Relaxed structures from a DFT study of an O vacancy near the interface of amorphous Al2O3 on amorphous SiO2

They can include metastable forms and reference structures, such as a clean host or a free molecule. Learned potentials proposed many of the starting structures, and made any amorphous part.

A periodic cell (Al52O147Si35, charge +1, net moment 1 μB), relaxed in r2SCAN:
234
Lattice="11 0 0 0 11 0 0 0 24.3453" pbc="T T T"
Al 5.337 1.002 0.097
Al 2.496 2.908 0.108
Al 2.395 8.424 0.067
O 2.903 6.354 0.243
Si 7.153 7.467 0.205
O 1.051 1.941 0.338
O 4.205 8.711 0.345
Si 8.906 5.199 0.361
O 4.081 2.182 0.451
Al 5.978 4.85 0.517
O 2.397 10.3 0.627
Al 0.896 0.214 0.776
Al 10.537 2.841 0.772
O 9.414 1.589 1.014
O 7.635 4.372 1.052
O 6.067 6.58 1.105
Al 9.879 7.77 1.249
O 8.119 8.332 1.237
Al 3.864 9.993 1.625
O 5.112 0.237 1.729
O 9.484 6.049 1.659
O 1.919 8.033 1.748
O 2.644 3.663 1.759
O 5.433 4.103 2.017
Al 2.42 6.358 1.979
Al 4.179 2.923 2.135
Al 8.454 1.258 2.36
O 10.936 3.536 2.358
O 10.557 8.529 2.628
O 0.642 10.921 2.553
O 7.457 10.863 2.718
Al 5.463 6.86 2.832
Al 7.425 9.121 2.803
Al 7.094 4.153 2.875
Al 10.337 5.145 2.935
O 1.169 5.548 2.874
O 5.787 8.55 2.858
Al 1.277 9.231 2.917
O 7.101 2.296 3.143
Al 1.545 3.748 3.16
O 3.758 6.436 3.245
O 3.082 9.879 3.193
Al 5.899 0.862 3.259
O 4.381 1.996 3.619
O 8.746 4.26 3.604
O 9.537 1.451 3.75
O 6.482 5.71 3.751
Al 0.224 0.995 3.895
O 1.532 2.135 4.03
O 8.392 8.465 4.095
O 10.136 6.259 4.272
O 2.797 4.103 4.427
Al 10.199 8.015 4.369
O 0.969 8.664 4.598
Al 3.828 10.276 4.715
O 5.511 10.862 4.7
Al 8.886 2.789 4.753
Al 3.306 5.689 4.879
Al 3.122 2.339 4.992
O 10.373 3.574 5.344
Al 9.222 5.239 5.406
O 10.998 0.206 5.534
O 2.864 0.5 5.561
Al 6.47 5.868 5.572
O 3.564 8.784 5.635
O 7.667 4.03 5.817
O 4.768 5.33 5.848
Al 7.957 8.285 5.827
O 8.081 6.459 6.04
O 6.099 7.655 6.007
Al 1.892 8.286 6.014
O 2.215 6.54 6.136
O 7.948 10.139 6.127
O 8.611 1.745 6.211
O 9.854 8.208 6.172
Al 6.38 0.046 6.284
Al 9.37 0.162 6.329
Al 1.462 0.132 6.564
O 3.491 2.905 6.686
O 10.32 5.491 6.809
O 6.105 1.608 6.911
Al 4.759 8.406 6.865
Al 10.927 3.89 6.958
Al 7.329 2.777 7.061
O 5.632 9.85 7.252
Al 4.455 4.336 7.352
O 1.62 9.525 7.361
O 1.499 4.151 7.622
Al 9.885 7.004 7.587
O 1.282 1.436 7.722
Al 1.889 5.852 7.868
O 9.836 0.072 8.058
Al 2.521 2.764 8.267
O 10.081 3.049 8.299
O 3.602 5.713 8.31
O 0.56 7.002 8.404
O 8.835 8.24 8.492
O 3.965 8.653 8.482
Al 10.787 1.468 8.716
O 7.453 3.304 8.819
O 8.779 5.782 8.771
O 4.151 3.444 9.043
Al 2.44 9.363 9.012
Al 5.684 9.547 8.996
Al 8.917 9.89 9.088
Al 9.004 4.114 9.304
O 7.277 10.416 9.268
Al 7.847 7.114 9.429
O 6.248 7.893 9.61
O 5.01 0.023 9.716
Al 5.861 3.593 9.661
O 1.756 2.656 9.922
O 2.422 10.821 10.011
Al 3.721 5.238 10.143
O 1.737 5.408 10.092
Al 0.701 6.874 10.199
O 1.922 8.184 10.311
O 10.909 0.942 10.376
O 5.604 5.191 10.353
Al 6.643 0.617 10.492
O 9.567 9.822 10.694
O 9.883 4.085 10.833
O 8.304 1.118 10.962
Al 1.662 1.191 10.959
O 5.969 2.363 10.969
O 7.794 6.7 11.127
O 4.014 6.794 11.113
O 10.322 7.2 11.138
Al 4.046 10.754 11.148
Al 5.882 6.889 11.198
Si 9.644 0.301 11.291
Al 1.422 3.93 11.252
O 3.244 4.077 11.641
Si 2.951 7.92 11.625
O 3.712 9.253 11.911
O 5.798 10.903 11.932
O 3.13 0.934 12.112
O 7.643 3.931 12.076
Si 9.076 7.019 12.133
O 0.965 2.311 12.28
Si 9.217 4.223 12.33
Si 6.455 2.951 12.472
O 0.862 4.938 12.576
O 10.175 0.511 12.802
O 1.984 7.328 12.752
O 6.052 7.727 12.754
O 9.274 5.678 13.007
O 8.621 8.2 13.129
O 5.326 3.887 13.161
Si 3.712 3.993 13.223
O 6.841 1.706 13.437
Si 10.776 1.93 13.361
O 9.704 3.108 13.359
Si 6.125 0.234 13.486
Si 1.625 5.942 13.555
Si 3.291 1.077 13.759
Si 7.114 8.385 13.773
O 3.203 2.667 14.019
O 3.069 5.269 13.988
O 6.966 10.007 14.057
O 4.699 0.444 14.219
O 2.152 0.217 14.491
O 0.678 6.361 14.77
O 0.148 1.727 14.905
O 7.048 7.729 15.248
Si 1.071 0.622 15.638
O 0.247 10.353 16.14
Si 10.988 6.499 16.211
O 10.352 7.974 16.43
O 9.808 5.413 16.461
Si 6.872 7.833 16.85
O 1.837 1.287 16.866
O 5.405 7.271 17.24
O 1.15 6.269 17.296
Si 10.686 9.323 17.254
O 7.084 9.411 17.308
O 8.158 1.178 17.626
O 7.812 6.723 17.562
O 1.701 3.722 17.704
Si 8.851 5.512 17.778
O 3.21 8.311 17.921
O 8.208 4.006 17.994
O 9.442 9.958 18.043
Si 7.963 10.575 18.087
Si 1.873 2.201 18.177
Si 1.869 5.223 18.271
O 3.428 5.668 18.274
Si 4.221 7.094 18.291
O 0.723 8.992 18.432
Si 8.022 2.508 18.62
O 3.308 2 18.903
O 9.76 6.059 19.014
Si 2.212 8.991 18.987
O 0.757 1.68 19.26
O 6.54 2.275 19.272
O 2.651 10.499 19.27
O 7.297 10.748 19.57
O 1.131 5.225 19.726
O 4.71 7.246 19.849
O 9.069 2.397 19.883
Si 3.35 0.767 19.957
Si 6.357 0.933 20.185
O 4.853 0.391 20.27
Si 10.687 5.716 20.3
O 2.321 8.11 20.345
Si 0.817 1.355 20.865
O 9.747 4.671 21.093
Si 3.65 7.516 21.052
O 2.406 1.189 21.236
Si 9.599 3.103 21.256
O 0.01 0.059 21.378
O 0.008 6.802 21.423
O 0.087 2.569 21.637
O 6.665 1.311 21.701
O 3.321 6.213 21.931
O 4.307 8.618 22.036
O 9.914 8.926 22.201
O 8.59 2.814 22.488
Si 0.035 7.834 22.645
Si 10.121 10.464 22.61
O 8.694 0.189 22.782
Si 7.749 1.485 22.868
O 1.534 8.361 22.945
O 2.429 4.107 23.262
Si 3.391 5.386 23.307
Si 5.046 9.167 23.322
O 5.074 10.739 23.339
O 6.492 8.442 23.492
O 4.924 4.905 23.557
O 8.025 6.287 23.83
O 10.551 7.303 24.103
O 10.819 10.444 24.06
O 6.899 1.686 24.237
O 10.042 4.241 24.194

A periodic cell (Al52O147Si35, charge -1, net moment 1 μB), relaxed in r2SCAN:
234
Lattice="11 0 0 0 11 0 0 0 24.3453" pbc="T T T"
Al 2.128 8.949 0.021
Al 5.414 1.094 0.08
Al 2.471 2.876 0.094
O 0.921 2.042 0.224
O 3.964 8.992 0.233
Si 7.066 7.53 0.254
O 4.125 2.24 0.423
Si 8.802 5.271 0.414
O 3.065 6.154 0.381
Al 5.898 4.917 0.609
O 2.177 10.638 0.684
Al 10.489 2.935 0.822
Al 0.474 0.432 0.925
O 7.559 4.453 1.118
O 6.008 6.644 1.17
Al 9.85 7.835 1.207
O 8.092 8.409 1.205
O 9.664 1.451 1.262
O 9.463 6.134 1.647
O 1.855 8.188 1.608
Al 3.713 10.255 1.569
O 5.128 0.291 1.681
O 2.552 3.496 1.77
Al 2.392 6.514 1.94
O 5.349 4.194 2.097
Al 4.152 2.954 2.15
O 10.861 3.583 2.409
Al 8.525 1.321 2.596
O 10.539 8.585 2.579
O 7.49 10.903 2.727
O 0.51 10.999 2.672
O 1.165 5.584 2.765
Al 7.441 9.161 2.819
Al 10.281 5.211 2.946
Al 5.421 6.905 2.926
O 5.819 8.577 2.9
Al 1.233 9.33 2.898
O 7.064 2.348 2.979
Al 7.087 4.208 2.991
Al 5.93 0.927 3.22
Al 1.504 3.773 3.167
O 3.044 9.999 3.156
O 3.676 6.589 3.257
O 4.383 2.008 3.615
O 8.707 4.476 3.645
O 6.366 5.732 3.895
O 8.434 8.416 4.037
Al 0.173 1.042 4.1
O 9.418 1.383 4.105
O 1.531 2.15 4.059
O 10.237 6.269 4.322
Al 10.244 8.004 4.32
O 2.799 4.154 4.381
O 1.03 8.56 4.487
O 5.569 10.889 4.641
Al 3.877 10.353 4.659
Al 3.214 5.774 4.838
Al 3.115 2.395 4.996
Al 9.206 5.129 5.346
O 10.477 3.311 5.465
O 0.251 10.912 5.499
O 2.997 0.571 5.584
Al 8.957 2.289 5.644
O 3.608 8.854 5.569
Al 6.335 6.076 5.75
Al 7.977 8.253 5.766
O 4.612 5.578 5.875
Al 1.934 8.335 5.941
O 8.088 6.445 5.971
O 6.147 7.872 5.961
Al 6.611 0.045 6.127
O 8.158 3.856 6.141
O 2.139 6.596 6.095
O 9.902 8.384 6.147
O 8.043 10.04 6.078
O 7.056 1.708 6.199
Al 9.759 10.366 6.504
Al 1.619 0.159 6.592
O 3.49 2.956 6.692
O 10.364 5.491 6.715
Al 4.81 8.62 6.828
O 9.529 1.159 6.865
Al 10.902 3.877 7.041
Al 6.826 3.267 7.118
O 5.646 10.118 7.227
Al 4.505 4.427 7.328
O 1.718 9.508 7.316
O 1.494 4.193 7.645
O 1.28 1.424 7.741
Al 9.816 6.858 7.655
Al 1.861 5.895 7.774
Al 2.485 2.813 8.271
O 3.542 5.777 8.324
O 10.167 10.371 8.255
Al 10.52 1.249 8.393
O 10.125 3.054 8.416
O 0.518 6.97 8.408
O 8.675 8.072 8.447
O 4.027 8.795 8.439
O 8.829 5.661 8.767
O 7.322 3.277 8.93
Al 2.444 9.369 8.981
Al 5.722 9.653 8.985
O 4.16 3.539 9.066
Al 7.533 6.867 9.18
Al 8.907 9.626 9.246
Al 8.961 4.001 9.334
O 7.34 10.437 9.291
O 5.053 0.148 9.705
O 6.168 8.024 9.694
Al 5.796 3.615 9.822
O 1.847 2.71 9.952
O 2.431 10.837 9.959
Al 3.684 5.289 10.129
O 10.823 0.965 10.227
O 1.731 5.425 10.189
Al 0.684 6.865 10.184
O 1.909 8.196 10.276
O 5.575 5.246 10.414
Al 6.673 0.65 10.516
Al 1.566 1.21 10.825
O 9.75 4.062 10.902
O 9.448 9.829 10.877
O 8.283 1.222 10.972
O 7.742 6.708 11.004
O 5.908 2.384 11.117
O 3.985 6.839 11.109
O 10.313 7.238 11.112
Al 4.02 10.808 11.089
Si 9.619 0.371 11.243
Al 5.852 6.965 11.197
Al 1.464 3.934 11.281
Si 2.927 7.96 11.601
O 3.274 4.107 11.705
O 3.677 9.306 11.874
O 5.804 10.882 11.928
Si 9.003 7.044 12.018
O 3.082 0.964 12.053
O 0.922 2.328 12.223
O 7.564 3.957 12.29
Si 9.149 4.259 12.388
Si 6.41 2.928 12.616
O 0.871 4.924 12.627
O 10.148 0.594 12.762
O 1.99 7.353 12.755
O 5.992 7.678 12.812
O 9.233 5.751 12.97
O 8.545 8.203 13.066
Si 10.757 1.991 13.333
Si 3.671 3.983 13.288
O 9.717 3.193 13.441
O 5.274 3.816 13.354
Si 6.073 0.193 13.491
O 6.824 1.646 13.527
Si 1.635 5.964 13.552
Si 3.221 1.066 13.687
Si 7.08 8.352 13.776
O 3.088 2.643 14.028
O 3.052 5.276 14.055
O 6.87 9.958 14.115
O 4.625 0.439 14.177
O 2.093 0.159 14.4
O 0.708 6.418 14.779
O 0.155 1.742 14.879
O 7.072 7.691 15.268
Si 1.058 0.603 15.564
O 0.2 10.374 16.126
Si 0.037 6.484 16.218
O 9.839 5.412 16.441
O 10.418 7.955 16.5
O 1.904 1.23 16.774
Si 6.891 7.788 16.861
O 1.182 6.17 17.305
O 5.444 7.184 17.287
Si 10.718 9.338 17.265
O 7.093 9.369 17.336
O 8.205 1.136 17.591
O 7.858 6.706 17.585
O 1.637 3.611 17.76
Si 8.895 5.49 17.76
O 8.258 3.979 17.936
O 3.176 8.108 17.866
Si 1.878 2.07 18.13
O 9.457 9.913 18.076
Si 7.984 10.543 18.083
Si 1.883 5.119 18.286
O 3.462 5.513 18.28
Si 4.234 6.957 18.303
O 0.793 9.09 18.43
Si 8.079 2.484 18.562
O 3.304 1.93 18.89
Si 2.29 8.918 18.934
O 9.799 5.997 19.018
O 2.949 10.361 19.119
O 0.785 1.389 19.155
O 6.585 2.282 19.189
O 7.323 10.761 19.563
O 1.165 5.18 19.748
O 9.127 2.382 19.825
Si 3.417 0.67 19.906
O 4.684 7.167 19.864
Si 6.419 0.982 20.161
O 4.921 0.468 20.331
Si 10.715 5.662 20.312
O 2.329 8.089 20.325
Si 0.841 1.239 20.79
O 9.76 4.625 21.111
Si 3.657 7.53 21.083
O 2.4 0.936 21.162
Si 9.742 3.038 21.191
O 0.304 2.638 21.372
O 0.037 6.76 21.42
O 10.877 0.141 21.459
O 6.805 1.454 21.627
O 4.314 8.741 21.937
O 3.351 6.286 22.04
O 9.91 8.895 22.125
O 8.937 2.554 22.501
Si 0.033 7.825 22.611
Si 10.045 10.402 22.65
O 8.566 0.004 22.866
Si 7.826 1.434 22.853
O 1.508 8.449 22.87
O 2.524 4.062 23.22
Si 4.962 9.293 23.284
O 5.139 10.863 23.266
Si 3.472 5.354 23.366
O 5.034 4.896 23.507
O 6.339 8.478 23.561
O 7.959 6.369 23.862
O 10.558 7.339 24.075
O 10.766 10.354 24.099
O 6.995 1.749 24.194
O 9.884 4.261 24.224

A periodic cell (Al52O147Si35), relaxed in r2SCAN:
234
Lattice="11 0 0 0 11 0 0 0 24.3453" pbc="T T T"
Al 5.326 0.992 0.117
Al 2.495 2.909 0.132
Al 2.385 8.418 0.085
Si 7.151 7.463 0.223
O 1.052 1.935 0.345
O 2.881 6.344 0.252
O 4.197 8.694 0.345
Si 8.889 5.181 0.366
O 4.08 2.182 0.477
Al 5.956 4.853 0.537
O 2.401 10.286 0.651
Al 0.906 0.211 0.799
Al 10.53 2.829 0.781
O 9.397 1.584 1.023
O 7.611 4.363 1.044
O 6.06 6.579 1.113
Al 9.872 7.75 1.27
O 8.118 8.32 1.256
O 5.111 0.214 1.734
O 9.489 6.026 1.654
Al 3.877 9.958 1.654
O 2.639 3.673 1.77
O 1.91 8.024 1.761
O 5.414 4.121 2.039
Al 2.408 6.346 2
Al 4.171 2.932 2.167
O 10.95 3.525 2.35
Al 8.446 1.267 2.385
O 10.551 8.527 2.636
O 0.636 10.923 2.57
O 7.458 10.858 2.721
O 5.771 8.552 2.836
Al 7.416 9.12 2.822
Al 7.088 4.146 2.888
O 1.154 5.543 2.9
Al 5.463 6.853 2.857
Al 1.274 9.23 2.933
Al 10.315 5.114 2.953
O 7.064 2.287 3.11
Al 1.541 3.742 3.181
O 3.753 6.431 3.245
O 3.079 9.862 3.21
Al 5.89 0.852 3.268
O 4.373 1.978 3.628
O 8.75 4.216 3.559
O 9.526 1.463 3.77
O 6.507 5.717 3.758
Al 0.211 1 3.92
O 1.531 2.131 4.045
O 8.38 8.464 4.111
O 10.09 6.259 4.262
O 2.811 4.092 4.422
Al 10.19 8.015 4.38
O 0.962 8.664 4.605
Al 3.829 10.262 4.736
O 5.515 10.829 4.691
Al 8.885 2.804 4.799
Al 3.303 5.682 4.892
Al 3.13 2.334 5.022
O 10.391 3.599 5.325
Al 9.215 5.257 5.436
O 10.986 0.225 5.556
O 2.861 0.489 5.562
Al 6.479 5.85 5.604
O 3.558 8.77 5.647
O 7.683 4.071 5.768
O 4.763 5.352 5.826
Al 7.965 8.295 5.854
O 6.104 7.656 5.982
Al 1.881 8.281 6.026
O 2.2 6.537 6.121
O 8.085 6.474 6.104
O 7.981 10.151 6.145
O 8.587 1.804 6.249
O 9.869 8.197 6.174
Al 6.399 0.03 6.279
Al 9.357 0.242 6.379
Al 1.459 0.132 6.574
O 3.514 2.9 6.699
O 10.329 5.491 6.811
O 6.102 1.585 6.862
Al 4.763 8.377 6.867
Al 10.945 3.892 6.952
Al 7.142 2.928 7.097
O 5.649 9.821 7.236
Al 4.572 4.311 7.355
O 1.618 9.524 7.365
O 1.519 4.162 7.593
Al 9.896 7.001 7.59
O 1.316 1.432 7.728
Al 1.923 5.85 7.857
O 9.862 0.098 8.092
Al 2.529 2.792 8.273
O 10.163 3.062 8.32
O 3.628 5.732 8.296
O 0.581 7.013 8.383
O 8.84 8.24 8.489
O 3.967 8.659 8.482
Al 10.853 1.491 8.768
O 8.839 5.774 8.811
O 7.575 3.235 8.876
Al 2.442 9.363 9.011
Al 5.691 9.543 8.983
O 4.033 3.474 9.129
Al 8.921 9.899 9.084
O 7.277 10.426 9.246
Al 9.068 4.089 9.323
Al 7.859 7.098 9.42
Al 5.887 3.638 9.494
O 6.258 7.884 9.592
O 5 0.021 9.678
O 1.649 2.636 9.909
O 2.415 10.82 10.015
Al 3.723 5.175 10.114
O 1.71 5.398 10.079
Al 0.7 6.872 10.175
O 5.613 5.178 10.347
O 1.92 8.18 10.307
Al 6.634 0.653 10.44
O 10.902 0.896 10.417
O 9.535 9.793 10.708
O 5.971 2.392 10.875
O 9.97 4.062 10.865
O 8.29 1.095 10.989
Al 1.648 1.186 10.977
O 7.8 6.699 11.121
O 4.005 6.76 11.101
O 10.339 7.19 11.147
Al 4.041 10.755 11.116
Al 1.347 3.936 11.233
Al 5.873 6.86 11.167
Si 9.621 0.271 11.312
O 3.181 4.054 11.639
Si 2.963 7.904 11.604
O 3.728 9.241 11.873
O 5.784 10.926 11.888
O 7.675 3.926 12.03
O 3.129 0.926 12.108
Si 9.08 7.009 12.124
O 0.953 2.288 12.312
Si 9.238 4.211 12.336
Si 6.444 2.974 12.371
O 0.851 4.94 12.594
O 6.05 7.726 12.723
O 10.143 0.488 12.831
O 2.006 7.333 12.757
O 9.272 5.671 13.008
O 5.321 3.909 13.082
O 8.625 8.187 13.13
Si 3.705 3.988 13.19
Si 6.128 0.256 13.433
O 6.809 1.74 13.375
Si 10.755 1.907 13.374
O 9.696 3.1 13.386
Si 1.639 5.944 13.546
Si 3.308 1.077 13.748
Si 7.107 8.396 13.733
O 3.237 2.663 14.022
O 3.076 5.26 13.983
O 6.978 10.025 13.999
O 4.712 0.428 14.201
O 2.172 0.225 14.499
O 0.702 6.374 14.773
O 0.131 1.702 14.922
O 7.016 7.756 15.223
Si 1.085 0.619 15.637
Si -0.001 6.503 16.202
O 0.293 10.332 16.151
O 10.349 7.972 16.433
O 9.825 5.411 16.462
Si 6.87 7.845 16.823
O 1.835 1.298 16.87
O 5.41 7.287 17.25
O 1.153 6.285 17.3
Si 10.698 9.317 17.256
O 7.096 9.42 17.287
O 7.817 6.73 17.525
O 8.162 1.189 17.613
O 1.707 3.737 17.706
Si 8.854 5.522 17.765
O 3.217 8.329 17.937
O 8.204 4.017 17.987
O 9.454 9.973 18.028
Si 7.971 10.583 18.066
Si 1.874 2.215 18.175
Si 1.869 5.238 18.273
O 3.428 5.683 18.278
Si 4.226 7.107 18.299
O 0.716 8.974 18.449
Si 8.023 2.515 18.609
O 3.311 2.006 18.898
O 9.748 6.073 19.014
Si 2.207 8.994 19.003
O 0.76 1.706 19.264
O 6.542 2.275 19.262
O 2.624 10.509 19.285
O 7.3 10.747 19.547
O 1.124 5.24 19.724
O 9.072 2.405 19.869
O 4.712 7.242 19.859
Si 3.347 0.775 19.954
O 4.851 0.384 20.241
Si 6.358 0.927 20.168
Si 10.678 5.73 20.299
O 2.325 8.111 20.356
Si 0.821 1.37 20.868
O 9.742 4.676 21.083
Si 3.653 7.513 21.065
O 2.413 1.214 21.234
Si 9.587 3.109 21.25
O 0.028 0.062 21.367
O 10.997 6.809 21.43
O 0.071 2.571 21.643
O 6.663 1.284 21.685
O 3.314 6.209 21.94
O 4.322 8.612 22.037
O 9.925 8.941 22.198
O 8.556 2.826 22.463
Si 10.137 10.479 22.609
Si 0.035 7.844 22.655
O 8.714 0.212 22.767
Si 7.738 1.485 22.858
O 1.541 8.358 22.948
O 2.428 4.095 23.269
Si 3.379 5.382 23.321
Si 5.045 9.163 23.335
O 5.061 10.736 23.344
O 6.495 8.447 23.51
O 4.914 4.908 23.564
O 8.028 6.29 23.838
O 10.551 7.326 24.113
O 10.841 10.463 24.051
O 6.882 1.68 24.217
O 10.019 4.218 24.188

A periodic cell (Al52O147Si35), relaxed in r2SCAN:
234
Lattice="11 0 0 0 11 0 0 0 24.3453" pbc="T T T"
Al 2.145 8.893 0.009
Al 5.413 1.062 0.083
Al 2.473 2.854 0.088
O 0.934 2.008 0.23
Si 7.065 7.497 0.228
O 3.978 8.937 0.247
O 4.115 2.201 0.429
Si 8.82 5.245 0.4
O 3.05 6.12 0.364
Al 5.908 4.872 0.569
O 2.191 10.588 0.66
Al 10.495 2.901 0.806
Al 0.497 0.383 0.878
O 7.572 4.42 1.101
O 5.993 6.608 1.129
O 9.666 1.417 1.238
Al 9.838 7.802 1.202
O 8.075 8.369 1.209
O 1.83 8.135 1.596
Al 3.716 10.218 1.564
O 5.128 0.26 1.695
O 9.458 6.101 1.652
O 2.554 3.495 1.77
Al 2.363 6.458 1.916
Al 4.149 2.924 2.138
O 5.364 4.146 2.062
O 10.853 3.56 2.398
Al 8.531 1.289 2.564
O 10.512 8.541 2.59
O 0.516 10.921 2.623
O 7.502 10.872 2.748
O 1.15 5.562 2.804
Al 7.419 9.129 2.809
Al 7.092 4.166 2.948
Al 5.373 6.871 2.851
O 5.801 8.533 2.909
Al 1.222 9.259 2.884
O 7.08 2.311 2.995
Al 10.276 5.184 2.956
Al 5.93 0.896 3.23
Al 1.488 3.734 3.168
O 3.641 6.555 3.236
O 3.032 9.95 3.153
O 4.39 1.998 3.619
O 8.698 4.441 3.661
O 6.338 5.71 3.823
Al 0.235 0.953 4.024
O 9.504 1.408 4.042
O 1.556 2.088 4.02
O 8.396 8.412 4.065
O 10.194 6.266 4.326
Al 10.202 7.995 4.325
O 2.755 4.129 4.406
O 0.986 8.555 4.511
O 5.553 10.851 4.645
Al 3.859 10.329 4.654
Al 3.131 5.769 4.822
Al 3.129 2.377 4.989
Al 9.165 5.165 5.349
O 10.639 3.443 5.418
Al 9.21 2.409 5.501
O 0.224 10.909 5.497
O 2.983 0.553 5.59
Al 6.262 6.04 5.611
O 3.579 8.842 5.589
O 4.552 5.594 5.836
Al 7.912 8.244 5.778
O 7.985 6.398 5.952
Al 1.903 8.34 5.959
O 8.211 3.756 6.088
O 2.107 6.605 6.141
O 6.103 7.793 6.085
O 7.989 10.058 6.094
Al 6.522 0.056 6.181
O 9.833 8.344 6.185
O 6.665 1.709 6.457
Al 9.691 10.463 6.47
Al 1.597 0.165 6.596
O 3.524 2.962 6.687
O 10.29 5.538 6.75
O 9.484 1.261 6.787
Al 4.749 8.59 6.87
Al 10.954 3.976 7.038
Al 6.863 3.293 7.113
Al 4.495 4.462 7.297
O 1.703 9.52 7.341
O 5.626 10.048 7.258
Al 9.86 6.968 7.635
O 1.263 1.476 7.701
O 1.543 4.248 7.652
Al 1.911 5.94 7.867
Al 2.511 2.831 8.247
O 10.141 10.494 8.204
O 3.623 5.83 8.326
Al 10.509 1.344 8.352
O 10.128 3.142 8.383
O 0.517 6.997 8.449
O 8.787 8.148 8.541
O 4.012 8.771 8.502
O 8.699 5.723 8.74
O 7.317 3.326 8.92
O 4.214 3.568 9.036
Al 2.438 9.393 9.007
Al 5.728 9.631 9.002
Al 8.939 4.063 9.314
Al 8.954 9.737 9.254
O 7.338 10.409 9.336
Al 7.755 7.026 9.417
O 6.226 7.935 9.627
O 5.067 0.137 9.716
Al 5.817 3.634 9.846
O 1.892 2.743 9.929
O 2.432 10.871 9.957
Al 3.737 5.326 10.132
O 1.78 5.466 10.132
O 10.832 1.049 10.192
Al 0.699 6.893 10.234
O 1.914 8.224 10.309
O 5.622 5.277 10.415
Al 6.678 0.66 10.531
Al 1.582 1.252 10.813
O 8.299 1.249 10.943
O 9.719 4.163 10.878
O 9.527 9.888 10.869
O 5.929 2.406 11.13
O 7.786 6.76 11.147
O 4.013 6.871 11.12
Al 4.032 10.84 11.101
Si 9.656 0.438 11.23
Al 5.868 6.965 11.234
O 10.327 7.268 11.17
Al 1.518 3.968 11.258
Si 2.949 7.991 11.623
O 3.314 4.148 11.689
O 3.706 9.334 11.874
O 5.82 10.911 11.947
O 3.091 0.997 12.049
Si 9.067 7.089 12.15
O 0.95 2.386 12.197
O 7.574 4 12.305
Si 9.16 4.301 12.391
Si 6.431 2.956 12.633
O 0.899 4.995 12.559
O 10.195 0.644 12.74
O 2.016 7.392 12.779
O 6.019 7.744 12.812
O 9.276 5.765 13.046
O 8.586 8.252 13.163
Si 10.8 2.035 13.327
Si 3.687 4.009 13.287
O 9.746 3.222 13.412
O 5.289 3.844 13.358
Si 6.086 0.23 13.513
O 6.851 1.676 13.537
Si 1.644 5.992 13.553
Si 3.225 1.093 13.688
Si 7.087 8.395 13.823
O 3.088 2.674 14.012
O 3.058 5.297 14.044
O 6.877 9.998 14.147
O 4.634 0.484 14.181
O 2.095 0.177 14.381
O 0.695 6.404 14.77
O 0.191 1.78 14.868
O 7.046 7.705 15.289
Si 1.062 0.61 15.557
O 0.177 10.389 16.093
Si 0.029 6.478 16.219
O 9.823 5.415 16.436
O 10.428 7.959 16.483
O 1.917 1.209 16.77
Si 6.876 7.784 16.89
Si 10.713 9.349 17.244
O 1.174 6.148 17.297
O 5.435 7.161 17.295
O 7.072 9.362 17.362
O 8.183 1.13 17.593
O 7.855 6.702 17.593
O 1.627 3.587 17.746
Si 8.886 5.479 17.763
O 8.249 3.967 17.937
O 3.156 8.076 17.854
Si 1.876 2.05 18.129
O 9.448 9.911 18.056
Si 7.973 10.54 18.094
Si 1.874 5.093 18.279
O 3.453 5.486 18.273
Si 4.217 6.932 18.302
O 0.797 9.116 18.402
Si 8.065 2.475 18.568
O 3.296 1.916 18.898
Si 2.287 8.91 18.916
O 9.795 5.975 19.019
O 0.776 1.363 19.14
O 2.978 10.339 19.096
O 6.574 2.277 19.204
O 7.327 10.76 19.581
O 1.158 5.149 19.74
O 9.115 2.36 19.829
Si 3.415 0.647 19.903
O 4.661 7.15 19.863
Si 6.412 0.977 20.175
O 4.916 0.459 20.348
Si 10.711 5.629 20.31
O 2.308 8.087 20.314
Si 0.827 1.2 20.774
O 9.759 4.593 21.114
Si 3.628 7.514 21.074
O 2.381 0.885 21.152
Si 9.738 3.006 21.194
O 10.853 0.1 21.43
O 0.297 2.595 21.372
O 0.038 6.722 21.422
O 6.789 1.447 21.647
O 4.289 8.713 21.946
O 3.326 6.262 22.026
O 9.894 8.851 22.121
O 8.939 2.523 22.513
Si 0.022 7.788 22.607
Si 10.028 10.365 22.625
Si 7.824 1.405 22.859
O 1.498 8.406 22.87
O 8.552 10.969 22.858
O 2.515 4.03 23.207
Si 3.459 5.324 23.341
Si 4.958 9.257 23.281
O 5.125 10.828 23.281
O 5.022 4.863 23.484
O 6.346 8.452 23.539
O 7.964 6.335 23.851
O 10.544 7.3 24.073
O 10.76 10.32 24.072
O 6.998 1.711 24.213
O 9.906 4.239 24.216
